Relaxed structures: Fm-3m KI(110) on P21/c HfO2(10-1)

1 cell of KI(110) on 1 of HfO2(10-1), with [1-10] along [010]; the film is strained by +4.3% and −4.5% in the plane and −0.5% along its normal. The learned potential PET-MAD placed the film on the substrate, for up to three pairs of terminations. DFT then relaxed up to 6 Å on each side of the interface, with the rest of the substrate held and the rest of the film rigid, and the same atoms of each slab alone.

The interface (20 Hf, 8 I, 8 K and 40 O atoms), relaxed in r2SCAN+rVV10:
76
Lattice="5.1704 0 0 0 6.7011 0 0 0 53.76" pbc="T T F"
O 4.761 5.865 7.419
O 3.947 2.889 8.327
Hf 4.998 0.942 8.356
O 1.231 2.549 8.54
Hf 0.091 4.399 8.735
O 0.968 6.367 9.378
O 3.497 0.722 9.586
Hf 2.743 2.687 10.026
O 3.851 4.677 10.23
O 1.332 4.205 10.567
Hf 2.378 6.146 10.779
O 1.713 1.393 11.307
O 4.292 2.514 11.5
Hf 4.954 4.398 12.144
O 3.93 6.389 12.296
O 1.254 5.922 12.565
Hf 0.209 1.22 12.672
O 0.848 3.136 13.336
O 3.433 4.235 13.499
Hf 2.799 6.173 14.133
O 3.837 1.446 14.273
O 1.334 0.967 14.536
Hf 2.371 2.941 14.676
O 1.737 4.879 15.31
O 4.323 5.977 15.473
Hf 4.956 1.214 16.108
O 3.919 3.188 16.248
O 1.252 2.709 16.51
Hf 0.214 4.683 16.65
O 0.848 6.621 17.285
O 3.433 1.018 17.448
Hf 2.799 2.956 18.082
O 3.837 4.93 18.222
O 1.334 4.452 18.485
Hf 2.371 6.426 18.625
O 1.737 1.662 19.259
O 4.323 2.761 19.422
Hf 4.956 4.698 20.056
O 3.919 6.673 20.197
O 1.252 6.194 20.459
Hf 0.214 1.467 20.599
O 0.848 3.404 21.234
O 3.433 4.503 21.396
Hf 2.788 6.425 22.06
O 3.837 1.701 22.171
O 1.339 1.244 22.444
Hf 2.374 3.235 22.565
O 1.711 5.128 23.219
O 4.282 6.263 23.456
Hf 4.965 1.478 23.988
O 3.93 3.409 24.13
O 1.26 2.978 24.462
Hf 0.177 4.978 24.699
O 0.979 0.222 25.153
O 3.649 1.295 25.519
Hf 2.663 3.268 25.914
O 3.798 5.076 26.112
O 1.341 4.755 26.435
Hf 2.436 0.021 26.509
O 2.004 1.929 27.252
K 0.122 3.208 28.61
I 3.63 6.356 29.253
I 1.269 3.176 31.772
K 1.178 6.531 31.767
K 3.808 3.183 34.133
I 3.808 6.534 34.133
I 1.223 3.183 36.599
K 1.223 6.534 36.599
K 3.808 3.183 39.065
I 3.808 6.534 39.065
I 1.223 3.183 41.532
K 1.223 6.534 41.532
I 3.809 6.536 43.947
K 3.81 3.184 44.002
K 1.228 6.531 46.242
I 1.223 3.184 46.368

The strained slab of Fm-3m KI(110) alone (8 I and 8 K atoms), relaxed in r2SCAN+rVV10:
16
Lattice="5.1704 0 0 0 6.7011 0 0 0 30.24" pbc="T T F"
I 3.803 6.549 6.576
K 3.809 3.199 6.723
K 1.219 6.554 8.941
I 1.217 3.205 9.02
K 3.803 3.201 11.429
I 3.803 6.552 11.429
I 1.218 3.201 13.895
K 1.218 6.552 13.895
K 3.803 3.201 16.361
I 3.803 6.552 16.361
I 1.218 3.201 18.827
K 1.218 6.552 18.827
I 3.804 6.554 21.242
K 3.805 3.202 21.297
K 1.223 6.549 23.538
I 1.218 3.202 23.664
